Relaxed crystal structures

ScPd6In (Fm-3m), relaxed in r2SCAN:
{"group": "Fm-3m", "cell": {"a": 7.972}, "sites": [["Sc", "4a", 0, 0, 0], ["In", "4b", 0.5, 0.5, 0.5], ["Pd", "24d", 0, 0.25, 0.25]]}

Sc2Rh3In (P-3m1), relaxed in PBEsol:
{"group": "P-3m1", "cell": {"a": 4.502, "c": 5.488}, "sites": [["In", "1a", 0, 0, 0], ["Sc", "2d", "1/3", "2/3", 0.6773], ["Rh", "1b", 0, 0, 0.5], ["Rh", "2d", "1/3", "2/3", 0.1797]]}
